Relaxed structures: Imma Zn2SnO4(010) [spinel (110)] on Pm-3m CsPbF3(110)

2 cells of Zn2SnO4(010) on 3 of CsPbF3(110), with [001] along [1-11]; the film is strained by −1.7% and −4.0% in the plane and +2.5% along its normal. The learned potential PET-MAD placed the film on the substrate, for up to three pairs of terminations. DFT then relaxed up to 6 Å on each side of the interface, with the rest of the substrate held and the rest of the film rigid, and the same atoms of each slab alone.

The interface (18 Cs, 54 F, 128 O, 18 Pb, 32 Sn and 64 Zn atoms), relaxed in r2SCAN+rVV10:
314
Lattice="4.8015 6.7903 0 -9.603 6.7903 0 0 0 57.6" pbc="T T F"
F -2.401 2.374 6.673
F -7.203 9.165 6.673
F -2.401 9.165 6.673
Pb -7.207 7.036 7.396
Pb -2.405 7.036 7.396
Pb 2.396 7.036 7.396
Cs -4.803 3.562 7.69
Cs -0.001 3.562 7.69
Cs -4.803 10.352 7.69
F 0.002 0.367 7.782
F -4.8 7.157 7.782
F 0.002 7.157 7.782
F -7.217 5.195 9.105
F -2.416 5.195 9.105
F 2.386 5.195 9.105
F -7.204 8.141 9.317
F -2.403 8.141 9.317
F 2.399 8.141 9.317
Cs 0.004 0.016 10.838
Pb -2.393 3.429 10.788
Pb 2.408 3.43 10.788
Cs -4.798 6.806 10.838
Cs 0.004 6.806 10.838
Pb -2.393 10.22 10.788
F -4.784 3.486 10.994
F 0.018 3.486 10.994
F -4.784 10.277 10.994
F -2.401 1.698 12.475
F -7.202 5.093 12.475
F -2.401 5.093 12.475
F 2.401 5.093 12.475
F -7.202 8.488 12.475
F -2.401 8.488 12.475
F 0 0 14.173
Cs -4.801 3.395 14.173
Cs 0 3.395 14.173
Pb -7.202 6.79 14.173
F -4.802 6.79 14.173
Pb -2.401 6.79 14.173
F 0 6.79 14.173
Pb 2.401 6.79 14.173
Cs -4.801 10.185 14.173
F -2.401 1.698 15.87
F -7.202 5.093 15.87
F -2.401 5.093 15.87
F 2.401 5.093 15.87
F -7.202 8.488 15.87
F -2.401 8.488 15.87
Cs 0 0 17.568
F -4.801 3.395 17.568
Pb -2.401 3.395 17.568
F 0 3.395 17.568
Pb 2.401 3.395 17.568
Cs -4.802 6.79 17.568
Cs 0 6.79 17.568
F -4.801 10.185 17.568
Pb -2.401 10.185 17.568
F -2.401 1.698 19.265
F -7.202 5.093 19.265
F -2.401 5.093 19.265
F 2.401 5.093 19.265
F -7.202 8.488 19.265
F -2.401 8.488 19.265
F 0.152 6.843 20.619
F -4.675 13.395 20.615
F -4.708 6.446 20.672
Cs -0.104 3.384 20.751
Cs -4.683 10.119 20.792
Cs 0.015 10.142 20.781
Pb -7.156 6.715 20.954
Pb -2.392 6.694 20.99
Pb 2.443 6.802 20.959
F -2.312 4.842 22.405
F -2.472 11.6 22.361
F 2.006 8.63 22.548
F 1.69 4.978 22.636
F -6.902 8.901 22.571
F -2.859 8.019 23.036
F 0.07 2.491 23.6
Cs -0.123 7.143 23.846
Cs -4.63 5.822 24.053
Pb 1.964 3.451 24.203
Cs -8.727 6.583 24.428
Pb -2.086 2.857 24.662
Pb -3.492 9.506 24.913
F -5.499 8.321 25.346
F -0.023 4.543 25.381
O 3.105 7.531 25.429
F 0.07 9.76 25.392
F -2.168 11.442 25.52
F -2.136 6.202 25.617
O -7.775 8.175 26.709
O -2.28 8.856 26.739
O -4.656 10.457 26.797
Sn -1.094 10.433 26.931
O 2.382 4.626 27.037
Sn -0.945 5.42 26.988
Sn 2.643 6.573 27.019
O -2.081 3.744 27.095
O -4.823 5.296 27.119
O 0.522 6.809 27.055
Sn -6.226 9.328 27.066
Zn -3.5 4.58 28.399
O -4.985 8.075 28.416
Zn -2.969 8.091 28.42
O -5.055 13.099 28.385
Zn -5.823 6.242 28.522
O -2.172 6.25 28.515
Zn -8.411 7.807 28.496
Zn -4.221 11.278 28.528
O -2.257 11.302 28.529
Zn -1.317 2.812 28.643
O 2.442 7.848 28.625
O -0.042 9.692 28.563
O -0.117 4.534 28.699
Zn 0.438 7.86 28.725
Zn 1.754 4.492 28.928
O -7.172 9.529 28.881
O -0.024 1.907 29.943
O -4.771 5.341 30.041
O -7.129 7.046 29.964
O -2.418 3.759 30.059
Sn 3.656 7.046 30.132
Sn -1.168 10.51 30.122
Sn -1.251 5.391 30.187
Sn -5.931 8.692 30.184
O -2.334 8.847 30.194
O -4.805 10.399 30.252
O 2.478 5.451 30.382
O -0.035 6.991 30.36
Zn 0.548 2.691 31.727
O -0.09 4.556 31.743
Zn -7.669 6.329 31.736
Zn -1.203 7.938 31.745
O 2.565 7.868 31.741
Zn -3.552 9.628 31.714
O -0.076 9.687 31.734
O -4.835 13.087 31.734
Zn -2.91 2.927 31.766
Zn -4.257 6.069 31.762
O -2.3 6.168 31.791
Zn 1.225 6.234 31.795
O -4.838 7.957 31.764
O -7.08 9.497 31.765
Zn -5.942 11.286 31.76
O -2.263 11.25 31.752
O 2.479 5.418 33.23
O -0.001 7.002 33.23
O -2.323 8.813 33.23
O -4.803 10.397 33.23
Sn -1.161 5.36 33.346
Sn 3.64 7.058 33.346
Sn -5.963 8.755 33.346
Sn -1.161 10.453 33.346
O -0.002 1.91 33.461
O -2.323 3.721 33.462
O -4.804 5.305 33.461
O -7.125 7.116 33.462
Zn -1.163 2.815 34.944
Zn -3.563 4.514 34.944
O -0.049 4.585 34.944
Zn 1.926 4.629 34.944
Zn -5.965 6.21 34.944
O -2.265 6.151 34.944
Zn 0.552 7.791 34.944
O 2.529 7.835 34.944
Zn -8.365 7.91 34.944
O -4.851 7.98 34.944
Zn -2.875 8.025 34.944
O -7.067 9.546 34.944
O -0.057 9.663 34.944
Zn -4.249 11.186 34.944
O -2.273 11.23 34.944
O -4.858 13.059 34.944
O -0.001 1.909 36.426
O -2.323 3.72 36.426
O -4.803 5.304 36.426
O -7.124 7.116 36.426
Sn -1.161 5.361 36.542
Sn 3.641 7.058 36.542
Sn -5.963 8.756 36.542
Sn -1.161 10.453 36.542
O 2.478 5.418 36.658
O -0.002 7.003 36.657
O -2.323 8.813 36.658
O -4.804 10.398 36.657
Zn 0.552 2.698 38.14
Zn -2.875 2.932 38.14
O -0.057 4.571 38.14
Zn -4.249 6.093 38.14
O -2.273 6.137 38.14
Zn 1.238 6.212 38.14
Zn -7.677 6.327 38.14
O 2.537 7.849 38.14
Zn -1.163 7.908 38.14
O -4.858 7.966 38.14
O -7.074 9.533 38.14
Zn -3.563 9.607 38.14
O -0.049 9.677 38.14
O -2.265 11.244 38.14
Zn -5.964 11.303 38.14
O -4.85 13.072 38.14
O 2.479 5.418 39.622
O -0.001 7.002 39.623
O -2.323 8.813 39.622
O -4.803 10.397 39.623
Sn -1.161 5.36 39.738
Sn 3.64 7.058 39.738
Sn -5.963 8.755 39.738
Sn -1.161 10.453 39.738
O -0.002 1.91 39.853
O -2.323 3.721 39.854
O -4.804 5.305 39.853
O -7.125 7.116 39.854
Zn -1.163 2.815 41.337
Zn -3.563 4.514 41.336
O -0.049 4.585 41.336
Zn 1.926 4.629 41.336
Zn -5.965 6.21 41.337
O -2.265 6.151 41.336
Zn 0.552 7.791 41.336
O 2.529 7.835 41.336
Zn -8.365 7.91 41.336
O -4.851 7.98 41.336
Zn -2.875 8.025 41.336
O -7.067 9.546 41.336
O -0.057 9.663 41.336
Zn -4.249 11.186 41.336
O -2.273 11.23 41.336
O -4.858 13.059 41.336
O -0.001 1.909 42.819
O -2.323 3.72 42.819
O -4.803 5.304 42.819
O -7.124 7.116 42.819
Sn -1.161 5.361 42.934
Sn 3.641 7.058 42.934
Sn -5.963 8.756 42.934
Sn -1.161 10.453 42.934
O 2.478 5.418 43.05
O -0.002 7.003 43.049
O -2.323 8.813 43.05
O -4.804 10.398 43.049
Zn 0.552 2.698 44.532
Zn -2.875 2.932 44.532
O -0.057 4.571 44.532
Zn -4.249 6.093 44.532
O -2.273 6.137 44.532
Zn 1.238 6.212 44.532
Zn -7.677 6.327 44.532
O 2.537 7.849 44.532
Zn -1.163 7.908 44.533
O -4.858 7.966 44.532
O -7.074 9.533 44.532
Zn -3.563 9.607 44.532
O -0.049 9.677 44.532
O -2.265 11.244 44.532
Zn -5.964 11.303 44.533
O -4.85 13.072 44.532
O 2.479 5.418 46.015
O -0.001 7.002 46.015
O -2.323 8.813 46.015
O -4.803 10.397 46.015
Sn -1.161 5.36 46.13
Sn 3.64 7.058 46.13
Sn -5.963 8.755 46.13
Sn -1.161 10.453 46.13
O -0.001 1.915 46.221
O -2.326 3.716 46.222
O -4.803 5.311 46.221
O -7.127 7.111 46.222
Zn -1.163 2.815 47.679
Zn -3.563 4.515 47.676
O -0.073 4.561 47.73
Zn 1.898 4.594 47.662
O -2.276 6.12 47.73
Zn -5.965 6.21 47.679
Zn 0.581 7.826 47.663
Zn -8.365 7.91 47.676
O 2.552 7.856 47.731
O -4.875 7.957 47.73
Zn -2.904 7.989 47.662
O -7.078 9.515 47.73
O -0.044 9.695 47.731
Zn -4.221 11.221 47.663
O -2.25 11.252 47.731
O -4.845 13.09 47.731
O 0 1.913 49.187
O -2.327 3.715 49.187
O -4.801 5.308 49.187
O -7.128 7.11 49.187
O 2.477 5.409 49.321
O 0.003 7.006 49.319
O -2.325 8.804 49.321
O -4.799 10.401 49.319
Sn -1.169 5.347 49.399
Sn 3.65 7.068 49.399
Sn -5.971 8.742 49.399
Sn -1.152 10.463 49.399
Zn -3.123 2.582 50.454
Zn 0.804 3.043 50.452
Zn -7.925 5.977 50.454
Zn -3.998 6.438 50.452
Zn 1.239 6.208 50.701
Zn -1.159 7.907 50.704
Zn -3.562 9.603 50.701
Zn -5.961 11.302 50.704
O 0.078 4.704 50.883
O -2.19 6.31 50.883
O 2.402 7.71 50.884
O -4.724 8.099 50.883
O -0.131 9.502 50.885
O -6.991 9.705 50.883
O -2.399 11.105 50.884
O -4.933 12.898 50.885

The strained slab of Imma Zn2SnO4(010) [spinel (110)] alone (128 O, 32 Sn and 64 Zn atoms), relaxed in r2SCAN+rVV10:
224
Lattice="4.8015 6.7903 0 -9.603 6.7903 0 0 0 38.4" pbc="T T F"
O -0.223 1.588 7.232
O -2.098 4.028 7.233
O -5.025 4.982 7.232
O 2.372 5.262 7.191
O 0.105 7.147 7.191
O -6.9 7.423 7.233
O -2.429 8.656 7.191
O -4.697 10.542 7.191
Sn -0.982 5.607 7.418
Sn 3.462 6.8 7.418
Sn -5.784 9.002 7.418
Sn -1.34 10.194 7.418
Zn -1.161 2.808 8.658
Zn -3.562 4.505 8.658
Zn -5.962 6.203 8.658
Zn -8.363 7.901 8.658
O -0.019 4.582 8.932
O -2.271 6.174 8.931
O 2.498 7.825 8.932
O -4.821 7.977 8.932
O -7.072 9.569 8.931
O -0.052 9.628 8.932
O -2.304 11.22 8.931
O -4.853 13.023 8.932
Zn 1.928 4.631 8.997
Zn 0.551 7.776 8.997
Zn -2.873 8.026 8.997
Zn -4.251 11.171 8.997
O 0.032 1.95 10.27
O -2.355 3.667 10.27
O -4.769 5.345 10.27
O -7.157 7.062 10.27
Sn -1.21 5.286 10.51
Sn 3.689 7.122 10.51
Sn -6.012 8.681 10.511
Sn -1.113 10.516 10.511
O 2.519 5.467 10.64
O -0.041 6.941 10.639
O -2.283 8.862 10.64
O -4.842 10.336 10.639
Zn 0.541 2.67 12.049
Zn -2.864 2.947 12.049
Zn -4.26 6.065 12.049
Zn -7.666 6.342 12.049
O -0.071 4.541 12.084
O -2.293 6.112 12.084
Zn 1.239 6.205 12.078
O -4.872 7.936 12.084
Zn -1.162 7.901 12.078
O 2.549 7.867 12.084
O -7.094 9.507 12.084
Zn -3.563 9.6 12.078
O -0.03 9.691 12.085
Zn -5.964 11.297 12.078
O -2.252 11.262 12.084
O -4.832 13.086 12.084
O 2.478 5.412 13.555
O -0.002 6.996 13.555
O -2.323 8.808 13.555
O -4.803 10.392 13.555
Sn -1.161 5.355 13.671
Sn 3.64 7.053 13.671
Sn -5.963 8.75 13.671
Sn -1.162 10.448 13.671
O -0.002 1.905 13.786
O -2.324 3.715 13.786
O -4.804 5.3 13.786
O -7.125 7.11 13.786
Zn -1.163 2.81 15.269
Zn -3.563 4.509 15.269
O -0.049 4.579 15.269
Zn 1.926 4.624 15.269
O -2.265 6.146 15.268
Zn -5.965 6.205 15.269
Zn 0.552 7.785 15.268
O 2.528 7.829 15.268
Zn -8.365 7.904 15.269
O -4.851 7.974 15.269
Zn -2.876 8.019 15.269
O -7.067 9.541 15.268
O -0.057 9.658 15.268
Zn -4.249 11.18 15.268
O -2.273 11.225 15.268
O -4.859 13.053 15.268
O -0.002 1.904 16.751
O -2.323 3.715 16.751
O -4.803 5.299 16.751
O -7.124 7.11 16.751
Sn -1.162 5.355 16.867
Sn 3.64 7.052 16.867
Sn -5.963 8.75 16.867
Sn -1.161 10.447 16.867
O 2.478 5.413 16.983
O -0.002 6.997 16.982
O -2.324 8.808 16.983
O -4.804 10.393 16.982
Zn 0.552 2.692 18.465
Zn -2.876 2.926 18.465
O -0.057 4.565 18.465
Zn -4.249 6.088 18.465
O -2.273 6.132 18.465
Zn 1.238 6.206 18.465
Zn -7.677 6.321 18.465
O 2.536 7.843 18.465
Zn -1.163 7.902 18.465
O -4.859 7.96 18.465
O -7.075 9.527 18.465
Zn -3.564 9.602 18.465
O -0.049 9.672 18.465
O -2.265 11.238 18.465
Zn -5.965 11.298 18.465
O -4.851 13.067 18.465
O 2.478 5.412 19.947
O -0.002 6.996 19.948
O -2.323 8.808 19.947
O -4.803 10.392 19.948
Sn -1.161 5.355 20.063
Sn 3.64 7.053 20.063
Sn -5.963 8.75 20.063
Sn -1.162 10.448 20.063
O -0.002 1.905 20.178
O -2.324 3.715 20.179
O -4.804 5.3 20.178
O -7.125 7.11 20.179
Zn -1.163 2.81 21.662
Zn -3.563 4.509 21.661
O -0.049 4.579 21.661
Zn 1.926 4.624 21.661
O -2.265 6.146 21.661
Zn -5.965 6.205 21.662
Zn 0.552 7.785 21.661
O 2.528 7.829 21.661
Zn -8.365 7.904 21.661
O -4.851 7.974 21.661
Zn -2.876 8.019 21.661
O -7.067 9.541 21.661
O -0.057 9.658 21.661
Zn -4.249 11.18 21.661
O -2.273 11.225 21.661
O -4.859 13.053 21.661
O -0.002 1.904 23.144
O -2.323 3.715 23.143
O -4.803 5.299 23.144
O -7.124 7.11 23.143
Sn -1.162 5.355 23.259
Sn 3.64 7.052 23.259
Sn -5.963 8.75 23.259
Sn -1.161 10.447 23.259
O 2.478 5.413 23.375
O -0.002 6.997 23.374
O -2.324 8.808 23.375
O -4.804 10.393 23.374
Zn 0.552 2.692 24.857
Zn -2.876 2.926 24.857
O -0.057 4.565 24.857
Zn -4.249 6.088 24.857
O -2.273 6.132 24.857
Zn 1.238 6.206 24.857
Zn -7.677 6.321 24.857
O 2.536 7.843 24.857
Zn -1.163 7.902 24.858
O -4.859 7.96 24.857
O -7.075 9.527 24.857
Zn -3.564 9.602 24.857
O -0.049 9.672 24.857
O -2.265 11.238 24.857
Zn -5.965 11.298 24.858
O -4.851 13.067 24.857
O 2.478 5.412 26.34
O -0.002 6.996 26.34
O -2.323 8.808 26.34
O -4.803 10.392 26.34
O -0.002 1.91 26.545
O -2.326 3.71 26.547
O -4.803 5.305 26.545
Sn -1.161 5.355 26.455
O -7.128 7.106 26.547
Sn 3.64 7.053 26.455
Sn -5.963 8.75 26.455
Sn -1.162 10.448 26.455
Zn -1.163 2.809 28.004
Zn -3.564 4.51 28.001
Zn 1.897 4.588 27.987
Zn -5.965 6.205 28.004
Zn 0.581 7.82 27.987
Zn -8.365 7.905 28.001
Zn -2.904 7.983 27.987
Zn -4.221 11.216 27.987
O -0.073 4.556 28.055
O -2.277 6.114 28.055
O 2.552 7.851 28.056
O -4.875 7.951 28.055
O -7.078 9.51 28.055
O -0.044 9.69 28.056
O -2.25 11.246 28.056
O -4.846 13.085 28.056
O 0 1.907 29.511
O -2.327 3.71 29.512
O -4.801 5.303 29.511
O -7.129 7.105 29.512
O 2.476 5.404 29.646
O 0.002 7.001 29.644
O -2.325 8.799 29.646
O -4.799 10.396 29.644
Sn -1.169 5.341 29.724
Sn 3.649 7.063 29.724
Sn -5.971 8.737 29.724
Sn -1.152 10.458 29.724
Zn -3.123 2.577 30.779
Zn 0.803 3.037 30.777
Zn -7.925 5.972 30.779
Zn -3.998 6.432 30.777
Zn 1.239 6.202 31.026
Zn -1.16 7.901 31.029
Zn -3.562 9.598 31.026
Zn -5.961 11.296 31.029
O 0.078 4.699 31.208
O -2.19 6.304 31.208
O 2.402 7.704 31.209
O -4.724 8.094 31.208
O -0.131 9.497 31.21
O -6.992 9.699 31.208
O -2.4 11.099 31.209
O -4.933 12.892 31.21

The interface (18 Cs, 54 F, 128 O, 18 Pb, 32 Sn and 64 Zn atoms), relaxed in r2SCAN+rVV10:
314
Lattice="4.8015 6.7903 0 -9.603 6.7903 0 0 0 57.6" pbc="T T F"
F -2.401 2.374 6.67
F -7.203 9.165 6.67
F -2.401 9.165 6.67
Pb -7.207 7.036 7.393
Pb -2.405 7.036 7.393
Pb 2.396 7.036 7.393
Cs -4.803 3.562 7.687
Cs -0.001 3.562 7.687
Cs -4.803 10.352 7.687
F 0.002 0.367 7.779
F -4.8 7.157 7.779
F 0.002 7.157 7.779
F -7.217 5.195 9.102
F -2.416 5.195 9.102
F 2.386 5.195 9.102
F -7.204 8.141 9.314
F -2.403 8.141 9.314
F 2.399 8.141 9.314
Cs 0.004 0.016 10.835
Pb -2.393 3.429 10.785
Pb 2.408 3.43 10.785
Cs -4.798 6.806 10.835
Cs 0.004 6.806 10.835
Pb -2.393 10.22 10.785
F -4.784 3.486 10.991
F 0.018 3.486 10.991
F -4.784 10.277 10.991
F -2.401 1.698 12.472
F -7.202 5.093 12.472
F -2.401 5.093 12.472
F 2.401 5.093 12.472
F -7.202 8.488 12.472
F -2.401 8.488 12.472
F 0 0 14.169
Cs -4.801 3.395 14.169
Cs 0 3.395 14.169
Pb -7.202 6.79 14.169
F -4.802 6.79 14.169
Pb -2.401 6.79 14.169
F 0 6.79 14.169
Pb 2.401 6.79 14.169
Cs -4.801 10.185 14.169
F -2.401 1.698 15.867
F -7.202 5.093 15.867
F -2.401 5.093 15.867
F 2.401 5.093 15.867
F -7.202 8.488 15.867
F -2.401 8.488 15.867
Cs 0 0 17.565
F -4.801 3.395 17.565
Pb -2.401 3.395 17.565
F 0 3.395 17.565
Pb 2.401 3.395 17.565
Cs -4.802 6.79 17.565
Cs 0 6.79 17.565
F -4.801 10.185 17.565
Pb -2.401 10.185 17.565
F -2.401 1.698 19.262
F -7.202 5.093 19.262
F -2.401 5.093 19.262
F 2.401 5.093 19.262
F -7.202 8.488 19.262
F -2.401 8.488 19.262
F -4.888 6.843 20.627
F -0.089 7.043 20.615
F 4.684 6.87 20.702
Cs 0.019 3.364 20.784
Cs -4.718 3.454 20.823
Cs -4.823 10.171 20.819
Pb 2.324 6.818 20.915
Pb -2.418 6.853 20.943
Pb -7.205 6.795 20.954
F -2.219 4.841 22.418
F -2.357 1.887 22.529
F -6.96 8.626 22.541
F -2.021 11.595 22.451
F 2.401 4.81 22.585
F -2.417 8.676 22.6
F 0.204 3.053 23.688
F -4.688 10.608 23.711
Cs 4.49 6.755 23.904
Cs 0.126 7.677 24.138
Cs -4.639 6.904 24.223
Pb 2.382 3.386 24.308
Pb -1.982 3.704 24.323
Pb -2.523 10.438 24.311
F -4.556 3.919 24.809
F -7.373 5.922 24.954
F -1.781 5.918 25.039
F 1.405 5.298 25.244
O 1.017 2.325 26.886
O -1.272 3.892 26.903
Zn -4.8 4.06 26.894
O -3.787 5.724 26.926
O 3.795 5.938 26.879
O -5.978 7.372 26.924
O 1.246 7.708 26.9
O -1.103 9.192 26.864
O -3.629 10.986 26.901
Zn -7.223 5.818 26.965
Zn -1.903 5.719 27.062
Zn 1.879 5.903 27.057
Zn -0.011 0.737 27.195
Zn -2.415 2.393 27.207
Zn -6.789 8.947 27.433
Zn -2.848 9.402 27.495
O -6.015 4.947 28.35
O -3.718 3.215 28.442
Sn 0.003 3.321 28.388
O -8.403 6.577 28.439
Sn -4.815 6.594 28.403
Sn -0.041 8.319 28.375
Sn -4.82 11.729 28.371
O -1.15 1.645 28.534
O 1.174 4.926 28.56
O -1.174 6.674 28.551
O -5.989 10.122 28.637
O -3.678 8.245 28.683
O 1.11 2.503 30.037
O -1.104 4.062 30.05
O 3.698 5.727 30.044
O 1.066 7.558 30.046
O -1.147 9.095 30.037
O -3.723 10.946 30.038
Zn -3.078 4 30.103
Zn 2.386 4.139 30.103
O -3.726 5.848 30.07
Zn -0.012 5.809 30.073
Zn -7.885 7.414 30.131
O -5.924 7.41 30.051
Zn -2.419 7.449 30.104
Zn -4.826 9.18 30.123
Zn -1.745 10.983 30.08
Zn 3.024 7.564 30.153
O 1.142 4.901 31.545
O -1.176 6.695 31.548
Sn -0.015 3.253 31.639
Sn -4.829 6.634 31.648
O -3.663 8.273 31.567
Sn -0.027 8.349 31.639
O -5.981 10.101 31.556
Sn -4.809 11.736 31.64
O -1.174 1.617 31.792
O -3.661 3.189 31.779
O -5.99 4.993 31.774
O -8.463 6.591 31.788
Zn -0.022 0.703 33.248
Zn -2.422 2.402 33.248
O 1.092 2.472 33.248
O -1.124 4.038 33.248
Zn -4.823 4.098 33.248
Zn 1.694 5.678 33.248
O 3.67 5.722 33.248
Zn -7.223 5.797 33.248
O -3.709 5.867 33.248
Zn -1.734 5.912 33.248
O -5.925 7.434 33.248
O 1.085 7.551 33.248
Zn -3.108 9.073 33.248
O -1.132 9.117 33.248
Zn -6.535 9.307 33.248
O -3.717 10.946 33.248
O -1.181 1.608 34.73
O -3.661 3.192 34.731
O -5.983 5.003 34.73
O -8.463 6.587 34.731
Sn -0.02 3.248 34.846
Sn -4.821 6.643 34.846
Sn -0.02 8.34 34.846
Sn -4.821 11.735 34.846
O 1.139 4.89 34.961
O -1.182 6.7 34.962
O -3.662 8.285 34.961
O -5.983 10.096 34.962
O 1.085 2.458 36.444
Zn -3.108 3.98 36.444
O -1.132 4.024 36.444
Zn 2.38 4.099 36.444
O 3.678 5.736 36.444
Zn -0.022 5.795 36.445
O -3.717 5.853 36.444
Zn -7.909 7.376 36.444
O -5.933 7.42 36.444
Zn -2.422 7.494 36.444
O 1.092 7.564 36.444
Zn 3.068 7.609 36.444
O -1.124 9.131 36.444
Zn -4.823 9.19 36.445
O -3.709 10.96 36.444
Zn -1.734 11.005 36.444
O 1.14 4.889 37.927
O -1.181 6.7 37.926
O -3.661 8.284 37.927
O -5.983 10.095 37.926
Sn -0.02 3.248 38.042
Sn -4.821 6.643 38.042
Sn -0.02 8.341 38.042
Sn -4.821 11.736 38.042
O -1.182 1.608 38.158
O -3.662 3.192 38.157
O -5.983 5.003 38.158
O -8.464 6.588 38.157
Zn -0.022 0.703 39.641
Zn -2.422 2.402 39.64
O 1.092 2.472 39.64
O -1.124 4.038 39.64
Zn -4.823 4.098 39.641
Zn 1.694 5.678 39.64
O 3.67 5.722 39.64
Zn -7.223 5.797 39.64
O -3.709 5.867 39.64
Zn -1.734 5.912 39.64
O -5.925 7.434 39.64
O 1.085 7.551 39.64
Zn -3.108 9.073 39.64
O -1.132 9.117 39.64
Zn -6.535 9.307 39.64
O -3.717 10.946 39.64
O -1.181 1.608 41.123
O -3.661 3.192 41.123
O -5.983 5.003 41.123
O -8.463 6.587 41.123
Sn -0.02 3.248 41.238
Sn -4.821 6.643 41.238
Sn -0.02 8.34 41.238
Sn -4.821 11.735 41.238
O 1.139 4.89 41.353
O -1.182 6.7 41.354
O -3.662 8.285 41.353
O -5.983 10.096 41.354
O 1.085 2.458 42.836
Zn -3.108 3.98 42.836
O -1.132 4.024 42.836
Zn 2.38 4.099 42.837
O 3.678 5.736 42.836
Zn -0.022 5.795 42.837
O -3.717 5.853 42.836
Zn -7.909 7.376 42.836
O -5.933 7.42 42.836
Zn -2.422 7.494 42.837
O 1.092 7.564 42.837
Zn 3.068 7.609 42.836
O -1.124 9.131 42.836
Zn -4.823 9.19 42.837
O -3.709 10.96 42.837
Zn -1.734 11.005 42.836
O 1.14 4.889 44.319
O -1.181 6.7 44.319
O -3.661 8.284 44.319
O -5.983 10.095 44.319
Sn -0.02 3.248 44.435
Sn -4.821 6.643 44.435
Sn -0.02 8.341 44.435
Sn -4.821 11.736 44.435
O -3.662 3.192 44.549
O -8.464 6.588 44.549
O -1.182 1.608 44.55
O -5.983 5.003 44.55
Zn -0.02 0.702 46.028
Zn -2.421 2.401 46.028
O 1.111 2.488 46.018
Zn -4.821 4.098 46.028
O -1.113 4.061 46.017
O 3.651 5.706 46.018
Zn -7.222 5.796 46.028
O -3.69 5.883 46.018
O -5.914 7.456 46.017
O 1.075 7.528 46.017
O -1.151 9.101 46.018
O -3.727 10.923 46.017
Zn 1.68 5.653 46.058
Zn -1.72 5.936 46.059
Zn -3.121 9.048 46.058
Zn -6.522 9.331 46.059
O -1.144 1.656 47.466
O -3.698 3.14 47.466
O -5.946 5.051 47.466
O -8.499 6.535 47.466
Sn 0.026 3.312 47.596
Sn -4.775 6.707 47.596
Sn -0.065 8.274 47.595
Sn -4.867 11.67 47.595
O 1.171 4.935 47.827
O -1.214 6.654 47.828
O -3.63 8.33 47.827
O -6.016 10.049 47.828
Zn -3.112 3.968 49.117
Zn -7.913 7.363 49.117
Zn 3.073 7.619 49.118
Zn -1.729 11.014 49.118
O 1.099 2.429 49.17
O -1.164 4.029 49.171
O -3.702 5.824 49.17
O 3.664 5.763 49.169
O -5.966 7.424 49.171
O 1.126 7.558 49.169
O -1.138 9.159 49.169
O -3.675 10.953 49.169
Zn 2.382 4.096 49.441
Zn -0.018 5.794 49.441
Zn -2.42 7.491 49.441
Zn -4.819 9.189 49.441
Sn -0.193 3.001 50.687
Sn -4.994 6.396 50.687
Sn 0.156 8.586 50.685
Sn -4.645 11.981 50.685
O -1.283 1.463 50.914
O -3.56 3.338 50.914
O 0.924 4.583 50.856
O -6.085 4.858 50.914
O -8.361 6.733 50.914
O -0.962 7.004 50.853
O -3.878 7.978 50.856
O -5.763 10.399 50.853
